Relaxed structures from a DFT study of an O vacancy near the interface of HfO2/SiO2 on Si0.75Ge0.25(001) strained to Si

They can include metastable forms and reference structures, such as a clean host or a free molecule. Learned potentials proposed many of the starting structures, and made any amorphous part.

A reaction's end (ClGe22H5Hf33O129Si100), relaxed in r2SCAN:
290
Lattice="10.8885 0 0 0 10.8885 0 1.0626 -0.3853 38.1647" pbc="T T T"
O 2.813 2.774 0.082
O 8.277 8.147 0.126
Si 4.023 3.866 0.225
Si 9.45 9.274 0.199
Si 1.567 1.754 0.326
Si 1.968 7.059 0.294
Si 4.033 9.395 0.277
Si 7.177 6.986 0.397
Si 7.475 1.805 0.487
Si 9.111 3.577 0.484
Ge 2.792 0.061 1.541
Si 0.209 8.137 1.499
Si 8.484 0.054 1.634
Si 5.645 2.774 1.606
Si 3.039 5.509 1.639
Ge 5.553 8.183 1.621
Ge 8.268 5.394 1.732
Ge 10.922 2.757 1.76
Si 4.255 1.381 2.935
Ge 1.519 4.218 2.992
Si 9.767 6.796 2.962
Si 1.481 9.527 2.966
Ge 6.981 9.62 2.961
Si 6.878 4.096 3.13
Si 4.299 6.814 3.106
Si 9.73 1.3 3.172
Ge 8.356 8.166 4.344
Si 5.571 0.045 4.365
Ge 2.889 2.74 4.352
Si 8.305 2.718 4.422
Si 0.159 5.511 4.43
Si 2.87 8.204 4.364
Si 0.217 -0.042 4.466
Si 5.609 5.476 4.509
Si 6.93 1.373 5.745
Si 1.52 6.86 5.748
Si 1.543 1.374 5.798
Si 4.212 4.111 5.778
Si 9.689 4.102 5.774
Si 6.993 6.836 5.82
Si 9.694 9.525 5.769
Si 4.24 9.555 5.761
Ge 8.304 0.008 7.129
Ge 5.565 2.723 7.136
Si 2.919 0.047 7.158
Si 11.047 2.737 7.154
Ge 2.853 5.484 7.153
Si 8.363 5.48 7.164
Si 5.6 8.197 7.16
Ge 11.02 8.152 7.164
Si 9.678 1.379 8.517
Si 1.489 4.112 8.544
Ge 6.944 4.133 8.53
Si 4.246 6.83 8.54
Ge 1.514 9.579 8.534
Si 4.244 1.377 8.576
Si 9.676 6.803 8.595
Si 6.958 9.533 8.551
Si 5.635 0.022 9.917
Si 10.974 0.008 9.899
Ge 8.304 2.716 9.939
Si 2.892 2.795 9.889
Si 5.569 5.482 9.927
Si 8.311 8.186 9.936
Si 11.041 5.452 9.953
Ge 2.88 8.175 9.959
Si 1.487 1.403 11.117
Si 4.245 4.13 11.337
Si 9.648 4.12 11.291
Si 6.929 6.828 11.273
Si 9.647 9.542 11.349
Si 4.303 9.564 11.27
Si 6.95 1.34 11.366
Si 1.472 6.82 11.356
Ge 2.867 0.09 12.485
Ge 11.011 2.669 12.55
Si 5.584 2.714 12.708
Si 2.911 5.541 12.7
Ge 8.274 5.488 12.696
Ge 5.635 8.204 12.722
Si 10.977 8.168 12.743
Si 8.296 -0.009 12.774
Ge 1.472 4.119 13.903
Si 1.588 9.576 13.89
Si 4.186 1.353 14.015
Si 9.744 1.299 14.066
Si 6.952 4.022 14.105
Si 4.193 6.929 14.161
Si 9.537 6.902 14.175
Ge 6.95 9.577 14.312
Si 2.579 2.533 15.211
Si 10.803 5.266 15.231
Si 0.525 0.17 15.33
Si 8.685 2.937 15.322
Si 5.764 5.652 15.321
H 7.066 6.56 15.414
Si 3.244 8.792 15.352
Si 4.984 10.491 15.364
O 1.522 1.402 15.751
O 9.739 4.115 15.797
Si 8.03 7.992 15.848
H 0.716 5.851 16.328
O 3.1 3.296 16.549
H 5.207 0.109 16.744
O 8.191 2.154 16.669
O 2.488 8.655 16.83
O 11.202 10.25 16.751
O 5.272 5.431 16.851
O 9.119 8.005 17.084
Cl 6.368 8.257 17.284
Si 1.315 9.376 17.711
Si 2.659 3.383 18.104
O 6.542 3.546 18.051
Si 7.915 2.696 18.17
O 1.132 3.964 18.23
O 10.12 5.885 18.23
Si 5.398 4.662 18.264
Si 9.893 7.475 18.407
O 11.307 8.256 18.463
O 9.295 3.436 18.642
O 3.893 4.25 18.734
O 2.766 1.923 18.763
Si 10.573 4.448 18.837
O 2.025 10.295 18.835
O 7.5 1.501 19.147
O 6.008 5.565 19.456
Si 2.132 0.777 19.694
O 9.063 7.727 19.807
O 0.628 1.297 20.06
O 6.725 10.077 20.165
Si 7.591 0.545 20.434
O 10.793 4.655 20.413
O 9.19 0.259 20.606
O 2.988 0.571 21.042
Si 6.424 5.167 20.973
Si 10.454 1.03 21.224
O 7.868 4.506 21.245
Si 9.229 7.975 21.404
Hf 6.033 8.781 21.451
O 5.31 4.138 21.591
O 6.413 6.636 21.681
O 7.135 1.211 21.825
O 3.281 5.741 21.826
O 10.381 8.95 21.785
Hf 9.75 4.444 22.009
O 10.071 2.397 22.087
O 4.185 8.214 22.052
O 9.356 6.559 22.247
O 7.879 8.544 22.219
O 2.875 3.128 22.33
O 1.583 7.688 22.306
Si 3.916 4.348 22.353
O 11.12 0.274 22.496
Si 3.045 7.17 22.532
O 5.449 10.247 22.734
Hf 3.172 1.023 22.959
O 11.323 4.807 23.319
Hf 0.733 9.221 23.295
Hf 7.607 6.618 23.5
O 2.627 9.939 23.452
Hf 6.611 0.832 23.7
O 4.932 1.937 23.741
O 1.623 1.807 23.916
O 3.87 4.58 24.012
O 6.498 4.987 23.983
Hf 10.468 1.525 24.125
O 8.888 4.846 24.12
O 8.441 1.964 24.183
O 3.373 7.187 24.207
O 5.91 7.592 24.215
Hf 1.875 3.819 24.345
Hf 4.477 9.171 24.28
O 11.493 7.81 24.824
Hf 10.455 6.019 24.903
O 10.661 10.582 24.892
O 8.757 7.436 24.953
Hf 5.065 5.903 25.149
O 6.241 10.13 25.059
O 3.737 0.33 25.221
Hf 7.53 3.588 25.18
O 11.021 3.062 25.424
O 1.404 5.465 25.641
O 6.604 1.654 25.71
Hf 4.565 2.182 25.884
O 2.743 3 26.07
O 5.613 3.994 26.095
Hf 2.184 7.303 26.174
O 3.738 8.761 26.185
O 6.723 6.253 26.488
O 3.785 6.008 26.672
O 8.623 9.752 26.684
O 9.809 5.977 26.775
Hf 6.84 -0.262 26.922
Hf 8.318 7.569 26.947
Hf 10.541 10.403 26.95
O 1.473 0.76 27.007
O 1.301 9.104 27.029
O 8.017 3.74 27.073
Hf 3.04 10.459 27.061
O 9.94 1.435 27.192
Hf 0.956 2.699 27.32
O 4.71 0.875 27.516
O 6.511 8.799 27.72
Hf 6.527 4.898 28.055
O 1.969 6.891 28.235
O 9.992 7.928 28.182
O 7.283 1.114 28.357
O 10.407 3.895 28.366
Hf 8.894 2.476 28.54
O 2.254 3.774 28.484
O 4.919 3.653 28.614
Hf 3.397 5.452 28.655
O 8.04 6.155 28.712
Hf 9.971 5.835 28.914
O 5.241 6.37 29.012
O 2.786 9.707 29.026
O 10.635 10.317 29.032
Hf 0.851 8.494 29.138
Hf 5.61 1.863 29.364
O 0.933 1.848 29.505
Hf 5.773 8.312 29.547
O 7.311 3.448 29.563
O 5.422 10.47 29.823
O 3.739 1.493 30.055
O 11.084 6.919 30.275
O 9.289 1.864 30.437
Hf 2.363 2.951 30.361
O 2.915 5.096 30.541
O 7.39 8.187 30.523
Hf 10.907 0.472 30.744
Hf 3.618 10.348 30.679
O 9.541 4.653 30.892
O 4.409 8.454 31.049
O 0.926 9.345 31.047
O 5.854 2.491 31.398
Hf 7.934 3.227 31.553
O 1.953 0.842 31.757
O 1.055 3.673 31.809
Si 10.577 4.489 32.111
Si 7.713 8.385 32.093
O 3.5 3.362 32.231
O 7.071 4.912 32.221
Hf 11.165 7.853 32.299
O 9.883 0.073 32.435
O 2.391 7.198 32.418
O 9.172 7.821 32.36
O 7.464 9.932 32.466
Hf 2.513 5.169 32.614
Si 4.833 2.586 32.671
O 7.807 1.686 32.783
O 11.233 5.797 32.782
O 6.498 7.573 32.906
O 3.214 9.822 32.859
O 4.264 1.101 33.044
Si 8.409 0.227 33.076
Si 2.75 0.461 33.146
O 4.718 5.926 33.09
Hf 4.052 7.936 33.117
O 9.748 3.572 33.206
Si 6.368 5.92 33.235
O 5.435 3.31 34.004
O 11.189 8.711 34.089
O 1.916 0.767 34.458
O 2.432 5.172 34.577
O 8.255 0.046 34.7
O 7.174 5.818 34.651
Si 9.964 3.419 34.869
O 3.41 7.584 34.974
O 11.492 2.872 35.204
O 8.773 2.491 35.408
O 9.625 4.898 35.412
O 9.246 7.453 35.391
O 3.473 2.528 35.478
Si 5.1 2.784 35.528
Si 10.745 8.123 35.516
Si 1.94 1.95 35.578
Si 8.476 6.044 35.607
Si 2.427 6.425 35.596
Si 7.79 1.223 35.704
O 6.177 1.55 35.659
O 11.809 6.96 35.875
O 5.427 3.776 36.784
O 10.796 9.196 36.768
O 1.834 1.261 37.04
O 2.825 5.848 37.068
O 7.854 5.969 37.106
O 8.104 0.759 37.21
H 5.746 9.584 37.234
H 10.673 3.628 37.332
O 3.976 7.916 37.971

A reaction's end (ClGe22H5Hf33O129Si100), relaxed in r2SCAN:
290
Lattice="10.8885 0 0 0 10.8885 0 1.0626 -0.3853 38.1647" pbc="T T T"
O 2.839 2.777 0.077
O 8.309 8.144 0.122
Si 4.046 3.873 0.215
Si 9.473 9.281 0.192
Si 1.593 1.758 0.327
Si 1.998 7.072 0.295
Si 4.069 9.402 0.269
Si 7.203 6.99 0.396
Si 7.502 1.812 0.486
Si 9.143 3.583 0.477
Ge 2.831 0.07 1.535
Si 0.244 8.155 1.495
Si 8.519 0.064 1.632
Si 5.678 2.791 1.603
Si 3.076 5.521 1.634
Ge 5.589 8.197 1.62
Ge 8.306 5.403 1.725
Ge 0.068 2.771 1.758
Si 4.296 1.391 2.93
Ge 1.56 4.228 2.988
Si 9.809 6.805 2.954
Si 1.523 9.539 2.963
Ge 7.02 9.628 2.961
Si 6.92 4.109 3.128
Si 4.34 6.824 3.103
Si 9.771 1.31 3.168
Ge 2.935 2.754 4.348
Ge 8.403 8.175 4.339
Si 5.617 0.059 4.364
Si 8.352 2.732 4.419
Si 0.206 5.526 4.425
Si 2.916 8.219 4.361
Si 0.265 -0.024 4.462
Si 5.659 5.495 4.507
Si 6.981 1.387 5.742
Si 1.57 6.874 5.744
Si 1.594 1.389 5.798
Si 4.264 4.127 5.769
Si 9.741 4.115 5.772
Si 7.047 6.852 5.825
Si 9.744 9.539 5.758
Si 4.289 9.569 5.761
Ge 8.363 0.022 7.121
Ge 5.619 2.742 7.126
Ge 2.914 5.503 7.145
Si 2.973 0.066 7.16
Si 0.217 2.756 7.154
Si 8.421 5.492 7.167
Si 5.659 8.221 7.164
Ge 11.073 8.172 7.153
Si 9.741 1.387 8.511
Si 1.558 4.132 8.539
Ge 7.003 4.138 8.529
Si 4.314 6.841 8.538
Ge 1.569 9.589 8.528
Si 4.304 1.402 8.572
Si 9.738 6.826 8.59
Si 7.016 9.566 8.556
Si 11.041 0.025 9.901
Si 5.703 0.07 9.925
Ge 8.359 2.709 9.934
Si 2.968 2.825 9.893
Si 5.637 5.491 9.93
Si 11.124 5.485 9.94
Ge 2.951 8.195 9.946
Si 8.367 8.206 9.93
Si 1.57 1.421 11.109
Si 9.717 4.135 11.233
Si 4.368 9.596 11.249
Si 6.987 6.851 11.272
Si 9.698 9.563 11.343
Si 7.004 1.375 11.414
Si 4.326 4.146 11.361
Si 1.573 6.836 11.358
Ge 2.968 0.132 12.489
Ge 11.077 2.701 12.499
Ge 8.351 5.478 12.644
Si 3.022 5.574 12.73
Ge 5.664 8.225 12.704
Si 11.074 8.203 12.702
Si 8.332 -0.024 12.799
Si 5.684 2.79 12.791
Ge 1.569 4.112 13.86
Si 1.652 9.623 13.859
Si 9.785 1.355 13.996
Si 4.296 1.359 14.059
Si 9.682 6.855 14.078
Si 7.029 4.181 14.191
Si 4.308 6.954 14.223
Ge 7.009 9.491 14.343
Si 0.543 0.236 15.246
Si 2.645 2.535 15.197
Si 10.923 5.247 15.212
Si 8.758 2.98 15.289
Si 3.239 8.8 15.366
Si 5.051 10.444 15.392
Si 6.113 6.018 15.455
Si 8.018 7.624 15.591
O 1.571 1.418 15.73
O 9.857 4.11 15.793
H 0.81 5.868 16.307
O 3.106 3.349 16.524
O 8.295 2.143 16.627
O 11.106 10.321 16.641
H 5.315 0.006 16.792
O 2.388 8.714 16.803
O 5.464 5.724 16.945
O 8.643 7.843 17.131
Si 1.177 9.441 17.631
O 6.55 3.567 17.81
Si 7.933 2.764 18.075
Si 2.697 3.437 18.085
Si 5.478 4.722 18.206
O 10.112 5.914 18.172
O 1.167 4.019 18.258
Si 9.7 7.469 18.324
O 11.059 8.347 18.273
O 9.29 3.493 18.607
O 2.812 1.964 18.736
O 3.959 4.315 18.651
Si 10.579 4.497 18.815
O 1.841 10.369 18.784
O 7.473 1.63 19.128
Cl 4.88 8.326 19.145
H 6.579 10.09 19.149
O 6.166 5.398 19.49
Si 2.121 0.827 19.65
O 8.976 7.723 19.778
O 0.68 1.467 20.081
O 6.863 10.195 20.068
Si 7.688 0.726 20.428
O 10.731 4.706 20.399
O 9.261 0.41 20.551
O 2.973 0.541 20.989
Si 6.377 5.071 21.045
Si 10.525 1.13 21.238
Hf 5.808 8.635 21.32
O 7.814 4.448 21.409
Si 9.109 7.983 21.377
O 5.221 4.057 21.594
O 6.258 6.556 21.721
O 7.13 1.223 21.818
O 10.232 8.978 21.821
O 3.207 5.696 21.857
Hf 9.741 4.489 22.035
O 10.098 2.444 22.143
O 7.706 8.515 22.083
O 9.266 6.576 22.232
O 4.109 8.153 22.236
O 2.778 3.086 22.321
O 1.495 7.657 22.308
Si 3.836 4.288 22.365
O 11.15 0.289 22.469
Si 2.93 7.095 22.602
O 5.354 10.225 22.651
Hf 3.098 0.971 22.93
O 11.301 4.844 23.342
Hf 0.648 9.202 23.294
Hf 7.524 6.595 23.497
O 2.544 9.91 23.453
Hf 6.529 0.773 23.669
O 4.86 1.889 23.704
O 1.59 1.78 23.963
O 3.817 4.505 24.027
O 6.449 4.948 23.997
Hf 10.426 1.505 24.147
O 8.848 4.832 24.129
O 8.394 1.915 24.177
O 3.263 7.092 24.262
O 5.837 7.531 24.268
Hf 4.43 9.127 24.25
Hf 1.811 3.79 24.377
O 11.432 7.787 24.832
Hf 10.393 6.005 24.934
O 10.6 10.543 24.873
O 8.679 7.412 24.954
O 6.198 10.079 25.01
O 3.695 0.29 25.209
Hf 7.487 3.543 25.168
Hf 5.005 5.846 25.174
O 10.958 3.042 25.433
O 6.535 1.602 25.669
O 1.328 5.43 25.694
Hf 4.499 2.147 25.852
O 2.687 2.979 26.099
O 5.565 3.941 26.102
Hf 2.13 7.271 26.188
O 3.679 8.732 26.168
O 6.664 6.214 26.509
O 3.732 5.967 26.697
O 8.565 9.728 26.675
O 9.729 5.953 26.794
Hf 10.488 10.369 26.946
Hf 6.781 10.601 26.89
O 1.417 0.729 26.992
Hf 8.251 7.543 26.954
O 1.246 9.074 27.03
Hf 2.987 10.428 27.046
O 7.963 3.699 27.064
O 9.891 1.402 27.179
Hf 0.914 2.672 27.343
O 4.653 0.858 27.501
O 6.45 8.78 27.708
Hf 6.48 4.864 28.068
O 9.936 7.908 28.184
O 7.227 1.083 28.329
O 1.934 6.879 28.258
O 10.349 3.865 28.368
Hf 8.843 2.438 28.528
O 2.199 3.764 28.504
O 4.869 3.64 28.643
Hf 3.357 5.435 28.679
O 7.983 6.128 28.734
Hf 9.913 5.809 28.925
O 5.201 6.352 29.025
O 2.739 9.689 29.017
O 10.586 10.298 29.028
Hf 11.689 8.47 29.136
Hf 5.562 1.832 29.357
O 0.899 1.823 29.501
Hf 5.736 8.295 29.548
O 7.272 3.413 29.56
O 5.375 10.452 29.818
O 3.696 1.469 30.057
O 11.033 6.897 30.277
O 9.247 1.832 30.428
Hf 2.327 2.93 30.373
O 7.358 8.191 30.52
O 2.877 5.071 30.563
Hf 10.868 0.449 30.741
Hf 3.567 10.325 30.673
O 9.508 4.624 30.898
O 4.369 8.434 31.043
O 0.891 9.323 31.042
O 5.821 2.46 31.394
Hf 7.897 3.2 31.551
O 1.916 0.821 31.761
O 1.021 3.644 31.821
Si 10.545 4.465 32.118
Si 7.683 8.371 32.093
O 3.47 3.336 32.243
O 7.041 4.887 32.224
Hf 11.136 7.829 32.297
O 9.853 0.054 32.436
O 2.362 7.171 32.421
O 9.142 7.804 32.359
O 7.434 9.914 32.484
Hf 2.482 5.142 32.63
Si 4.806 2.558 32.672
O 7.779 1.668 32.79
O 11.203 5.774 32.785
O 6.468 7.551 32.897
O 3.176 9.799 32.855
O 4.237 1.074 33.045
Si 8.382 0.209 33.085
Si 2.72 0.438 33.148
O 4.694 5.905 33.102
Hf 4.024 7.914 33.112
O 9.72 3.551 33.216
Si 6.345 5.9 33.239
O 5.423 3.282 33.998
O 11.175 8.693 34.082
O 1.9 0.752 34.467
O 2.409 5.162 34.593
O 7.164 5.81 34.65
O 8.241 0.035 34.711
Si 9.95 3.407 34.876
O 3.389 7.579 34.972
O 11.48 2.857 35.207
O 8.758 2.482 35.421
O 9.614 4.889 35.414
O 9.237 7.448 35.39
O 3.465 2.52 35.477
Si 5.092 2.772 35.528
Si 10.735 8.118 35.516
Si 1.932 1.94 35.581
Si 8.467 6.038 35.607
Si 2.413 6.421 35.604
Si 7.78 1.211 35.717
O 6.167 1.536 35.673
O 11.795 6.954 35.887
O 5.432 3.779 36.769
O 10.799 9.203 36.757
O 1.843 1.258 37.049
O 2.829 5.857 37.075
O 7.856 5.973 37.111
O 8.106 0.752 37.222
H 5.782 9.588 37.225
H 10.708 3.635 37.327
O 4.016 7.918 37.962

A reaction's end (ClGe22H5Hf33O129Si100), relaxed in r2SCAN:
290
Lattice="10.8885 0 0 0 10.8885 0 1.0626 -0.3853 38.1647" pbc="T T T"
O 2.829 2.804 0.08
O 8.297 8.174 0.121
Si 4.041 3.895 0.215
Si 9.469 9.303 0.19
Si 1.586 1.781 0.329
Si 1.993 7.093 0.292
Si 4.059 9.427 0.275
Si 7.197 7.014 0.394
Si 7.497 1.836 0.486
Si 9.135 3.608 0.481
Ge 2.821 0.095 1.541
Si 0.236 8.176 1.493
Si 8.513 0.088 1.631
Si 5.67 2.813 1.603
Si 3.068 5.544 1.634
Ge 5.58 8.217 1.622
Ge 8.297 5.429 1.728
Ge 0.059 2.793 1.761
Si 4.285 1.418 2.934
Ge 1.549 4.254 2.991
Si 9.799 6.833 2.957
Si 1.508 9.564 2.965
Ge 7.01 9.655 2.961
Si 6.906 4.136 3.129
Si 4.327 6.848 3.107
Si 9.757 1.336 3.173
Ge 8.394 8.205 4.343
Si 5.606 0.086 4.367
Ge 2.923 2.781 4.353
Si 8.335 2.76 4.422
Si 0.194 5.553 4.428
Si 2.901 8.245 4.363
Si 0.25 -0.001 4.467
Si 5.643 5.518 4.512
Si 6.963 1.417 5.749
Si 1.578 1.415 5.8
Si 9.723 4.146 5.773
Si 4.249 4.151 5.782
Si 1.556 6.903 5.75
Si 7.032 6.881 5.821
Si 4.273 9.598 5.761
Si 9.729 9.569 5.771
Ge 8.346 0.06 7.131
Ge 5.597 2.761 7.146
Si 2.956 0.092 7.163
Si 0.198 2.785 7.152
Ge 2.899 5.534 7.154
Si 8.398 5.521 7.168
Ge 11.058 8.197 7.167
Si 5.649 8.253 7.159
Si 9.723 1.429 8.523
Si 1.533 4.16 8.537
Ge 6.985 4.168 8.537
Si 4.312 6.875 8.534
Ge 1.556 9.62 8.539
Si 4.275 1.418 8.594
Si 9.707 6.854 8.595
Si 6.99 9.606 8.558
Si 11.026 0.063 9.906
Si 2.928 2.85 9.899
Si 5.62 5.522 9.938
Si 11.084 5.5 9.938
Ge 2.96 8.23 9.944
Si 8.342 8.253 9.929
Si 5.676 0.088 9.955
Ge 8.342 2.752 9.953
Si 1.534 1.457 11.139
Si 9.695 4.167 11.278
Si 1.561 6.858 11.305
Si 6.978 6.89 11.27
Si 4.354 9.61 11.305
Si 9.674 9.61 11.341
Si 6.981 1.416 11.425
Si 4.296 4.167 11.352
Ge 2.954 0.185 12.513
Ge 11.018 2.702 12.56
Si 11.112 8.26 12.634
Si 2.948 5.567 12.696
Ge 8.346 5.561 12.668
Si 8.313 0.026 12.813
Si 5.659 2.843 12.795
Ge 5.647 8.193 12.758
Ge 1.538 4.109 13.894
Si 1.603 9.688 13.857
Si 9.804 6.916 14.034
Si 4.288 1.405 14.086
Si 9.695 1.407 14.102
Si 6.954 4.311 14.169
Si 4.158 6.952 14.211
Ge 6.978 9.551 14.339
Si 2.611 2.533 15.237
Si 10.912 5.266 15.247
Si 0.48 0.236 15.298
Si 8.624 3.106 15.32
Si 3.199 8.834 15.331
H 7.358 6.66 15.448
Si 5.012 10.465 15.402
Si 5.724 5.91 15.626
Si 8.317 7.905 15.551
O 1.538 1.403 15.745
O 9.778 4.188 15.811
H 0.776 5.877 16.362
O 8 2.371 16.639
O 3.017 3.328 16.591
O 11.107 10.277 16.689
H 5.262 0.004 16.806
O 5.373 4.893 16.841
O 2.382 8.67 16.773
Cl 5.603 7.674 17.068
O 8.8 7.954 17.12
Si 1.194 9.367 17.644
Si 2.55 3.355 18.135
Si 7.856 2.607 18.229
O 1.031 3.95 18.245
O 9.995 5.862 18.197
O 11.137 8.241 18.321
Si 5.329 4.451 18.388
Si 9.732 7.448 18.367
O 6.391 3.24 18.516
O 2.631 1.864 18.725
O 9.209 3.409 18.678
O 3.782 4.182 18.827
Si 10.471 4.442 18.838
O 1.892 10.234 18.816
O 7.725 1.21 18.999
O 5.949 5.503 19.457
Si 2.015 0.719 19.667
O 8.987 7.711 19.808
O 11.395 1.228 20.035
O 6.69 9.968 20.128
Si 7.568 0.43 20.398
O 10.713 4.68 20.407
O 9.126 0.125 20.782
O 2.884 0.529 21.01
Si 6.386 5.106 20.974
Si 10.403 0.962 21.259
O 7.828 4.451 21.262
Si 9.186 7.937 21.408
Hf 5.994 8.701 21.441
O 5.271 4.083 21.599
O 7.007 1.196 21.704
O 6.379 6.578 21.678
O 3.246 5.693 21.831
O 10.355 8.891 21.795
Hf 9.709 4.4 22.017
O 10.05 2.353 22.093
O 4.145 8.163 22.051
O 9.311 6.516 22.241
O 7.839 8.499 22.228
O 2.817 3.089 22.316
O 1.547 7.634 22.318
Si 3.874 4.295 22.352
O 11.138 0.238 22.511
Si 3.009 7.119 22.538
O 5.427 10.188 22.701
Hf 3.096 0.981 22.926
O 11.288 4.774 23.32
Hf 0.704 9.175 23.3
O 2.602 9.893 23.44
Hf 7.575 6.576 23.501
Hf 6.564 0.809 23.618
O 4.869 1.879 23.694
O 1.59 1.779 23.935
O 3.838 4.52 24.014
O 6.462 4.943 23.984
Hf 10.437 1.489 24.141
O 8.4 1.917 24.135
O 8.855 4.81 24.121
O 3.345 7.137 24.211
O 5.876 7.552 24.209
Hf 4.451 9.138 24.267
Hf 1.836 3.789 24.351
O 11.463 7.775 24.834
Hf 10.424 5.984 24.905
O 8.728 7.401 24.948
O 10.632 10.544 24.895
O 6.208 10.118 25.02
Hf 5.031 5.862 25.147
O 3.693 0.295 25.213
Hf 7.492 3.543 25.17
O 10.98 3.032 25.43
O 1.372 5.432 25.645
O 6.559 1.631 25.656
Hf 4.523 2.147 25.843
O 2.707 2.971 26.078
O 5.578 3.958 26.1
Hf 2.158 7.272 26.176
O 3.71 8.731 26.175
O 6.69 6.231 26.483
O 3.757 5.976 26.674
O 8.591 9.725 26.666
O 9.778 5.951 26.776
Hf 8.289 7.545 26.94
Hf 6.813 10.611 26.881
O 1.44 0.731 27.011
O 1.279 9.078 27.027
Hf 10.511 10.367 26.952
O 7.986 3.712 27.06
Hf 3.012 10.434 27.05
O 9.907 1.402 27.182
Hf 0.934 2.673 27.328
O 4.678 0.869 27.495
O 6.475 8.795 27.702
Hf 6.502 4.879 28.052
O 1.946 6.869 28.235
O 9.971 7.915 28.167
O 7.245 1.1 28.322
O 10.375 3.87 28.361
Hf 8.864 2.449 28.526
O 2.224 3.762 28.489
O 4.89 3.656 28.637
Hf 3.382 5.433 28.662
O 8.016 6.138 28.708
Hf 9.947 5.815 28.908
O 5.222 6.366 29.008
O 2.767 9.684 29.02
O 10.61 10.297 29.035
Hf 0.832 8.475 29.134
Hf 5.582 1.845 29.35
O 0.913 1.832 29.506
Hf 5.754 8.309 29.537
O 7.291 3.429 29.553
O 5.396 10.466 29.817
O 3.713 1.479 30.048
O 11.057 6.906 30.269
O 9.263 1.84 30.425
Hf 2.343 2.939 30.363
O 2.892 5.085 30.546
O 7.375 8.197 30.513
Hf 10.887 0.456 30.742
Hf 3.59 10.336 30.673
O 9.528 4.634 30.889
O 4.394 8.447 31.042
O 0.918 9.331 31.042
O 5.839 2.473 31.389
Hf 7.916 3.212 31.544
O 1.936 0.831 31.759
O 1.041 3.658 31.815
Si 10.563 4.477 32.111
Si 7.701 8.382 32.085
O 3.49 3.351 32.23
O 7.06 4.899 32.22
Hf 11.154 7.841 32.294
O 9.87 0.066 32.437
O 2.381 7.184 32.414
O 9.16 7.816 32.35
O 7.452 9.925 32.476
Hf 2.501 5.156 32.62
Si 4.823 2.573 32.666
O 7.795 1.68 32.785
O 11.221 5.787 32.778
O 6.487 7.562 32.892
O 3.2 9.812 32.856
O 4.253 1.091 33.044
Si 8.397 0.221 33.082
Si 2.739 0.451 33.148
O 4.711 5.917 33.094
Hf 4.044 7.926 33.108
O 9.736 3.566 33.21
Si 6.362 5.911 33.233
O 5.433 3.3 33.995
O 11.187 8.707 34.078
O 1.915 0.765 34.465
O 2.423 5.177 34.584
O 7.176 5.821 34.647
O 8.248 0.049 34.708
Si 9.961 3.422 34.87
O 3.405 7.592 34.968
O 11.49 2.872 35.203
O 8.769 2.496 35.412
O 9.624 4.903 35.411
O 9.247 7.461 35.386
O 3.473 2.535 35.475
Si 5.1 2.79 35.525
Si 10.746 8.132 35.512
Si 1.941 1.954 35.578
Si 8.477 6.052 35.604
Si 2.425 6.435 35.597
Si 7.788 1.228 35.712
O 6.176 1.555 35.668
O 11.807 6.97 35.88
O 5.434 3.795 36.769
O 10.803 9.216 36.754
O 1.845 1.276 37.047
O 2.837 5.875 37.072
O 7.862 5.991 37.108
O 8.111 0.775 37.22
H 5.773 9.616 37.233
H 10.701 3.66 37.329
O 4.005 7.945 37.964
